Relaxed point defects in RbZnP (P63/mmc)

Each is one defect in a periodic cell, named by the atoms that it adds and removes. Nearby atoms may have rearranged, and its site needn't be the most stable one. Unless it was free, the lattice is the bulk crystal's, which may come from another functional.

One Rb vacancy (P36Rb35Zn36, charge -1), relaxed in r2SCAN:
107
Lattice="-10.2069 -10.6074 0 2.0414 -10.6074 -10.8531 2.0414 -10.6074 10.8531" pbc="T T T"
Zn -6.168 -20.064 -8.12
P -4.102 -18.865 -8.147
Zn -4.083 -16.509 -8.148
P -2.038 -15.322 -8.144
Zn -2.039 -12.963 -8.119
Zn 2.041 -12.92 -8.118
P -8.166 -18.845 -8.029
P -0.011 -11.795 -8.023
Rb -6.13 -24.763 -5.416
Rb -4.078 -21.206 -5.418
Rb -6.117 -17.681 -5.419
Rb -2.04 -17.681 -5.432
Rb 0.01 -14.156 -5.418
Rb -4.083 -14.141 -5.427
Rb -2.046 -10.601 -5.416
Rb 2.043 -10.61 -5.398
Rb -0.007 -7.067 -5.418
P 2.033 -20.026 -2.825
P -6.121 -27.126 -2.697
Zn -4.087 -25.935 -2.7
P -4.08 -23.572 -2.71
Zn -6.121 -22.394 -2.704
Zn -2.026 -22.398 -2.702
P -6.122 -20.034 -2.694
P -2.034 -20.04 -2.7
Zn -8.165 -18.853 -2.703
Zn -4.075 -18.86 -2.705
Zn 0.007 -18.858 -2.732
P -8.162 -16.497 -2.699
P -4.083 -16.501 -2.712
P 0.005 -16.501 -2.697
Zn -6.126 -15.309 -2.706
Zn -2.038 -15.325 -2.711
Zn 2.052 -15.333 -2.697
P -6.139 -12.954 -2.706
P -2.042 -12.967 -2.71
P 2.042 -12.97 -2.696
Zn -8.206 -11.757 -2.738
Zn -4.092 -11.789 -2.703
Zn 0.001 -11.787 -2.705
P -4.083 -9.432 -2.698
P -0.002 -9.428 -2.697
Zn -2.044 -8.246 -2.702
P -2.043 -5.887 -2.698
Zn 0.003 -4.708 -2.732
Rb -4.169 -28.44 0
Rb -6.117 -24.778 0.003
Rb -2.028 -24.76 0.002
Rb -4.055 -21.218 0
Rb 0.182 -21.218 0.003
Rb 2.133 -17.838 0.003
Rb -6.133 -17.655 0.001
Rb -2.019 -17.691 -0.001
Rb 0.01 -14.166 0
Rb -4.104 -14.131 0.003
Rb -8.256 -13.983 0.001
Rb -6.305 -10.603 0
Rb -2.068 -10.603 0.001
Rb 2.042 -10.607 0.001
Rb -4.095 -7.06 -0.001
Rb -0.006 -7.044 -0.002
Rb -1.954 -3.381 0.002
Zn -6.126 -27.113 2.734
P -4.08 -25.934 2.699
Zn -4.079 -23.576 2.703
P -6.121 -22.394 2.698
P -2.04 -22.39 2.7
Zn 2.083 -20.064 2.74
Zn -6.124 -20.035 2.706
Zn -2.031 -20.033 2.704
P -8.165 -18.851 2.697
P -4.081 -18.854 2.711
P 0.016 -18.868 2.708
Zn -8.175 -16.489 2.699
Zn -4.085 -16.497 2.712
Zn 0.003 -16.513 2.707
P -6.128 -15.32 2.698
P -2.04 -15.321 2.714
P 2.038 -15.325 2.701
Zn -6.13 -12.963 2.733
Zn -2.048 -12.962 2.706
Zn 2.042 -12.968 2.704
P -4.089 -11.781 2.702
P -0.001 -11.788 2.696
Zn -4.097 -9.424 2.704
Zn -0.002 -9.427 2.705
P -2.043 -8.249 2.711
Zn -2.036 -5.886 2.702
P -0.002 -4.694 2.699
P -8.156 -11.794 2.827
Rb -6.115 -24.754 5.419
Rb -4.077 -21.221 5.418
Rb -6.133 -17.666 5.419
Rb -2.04 -17.68 5.428
Rb -4.083 -14.14 5.433
Rb -0.006 -14.14 5.421
Rb -2.044 -10.615 5.42
Rb 2.041 -10.603 5.4
Rb 0.007 -7.059 5.417
P -6.113 -20.026 8.025
P 2.044 -12.976 8.031
Zn -8.164 -18.9 8.12
Zn -4.084 -18.858 8.121
P -4.085 -16.5 8.146
Zn -2.04 -15.311 8.15
P -2.021 -12.955 8.149
Zn 0.046 -11.757 8.122
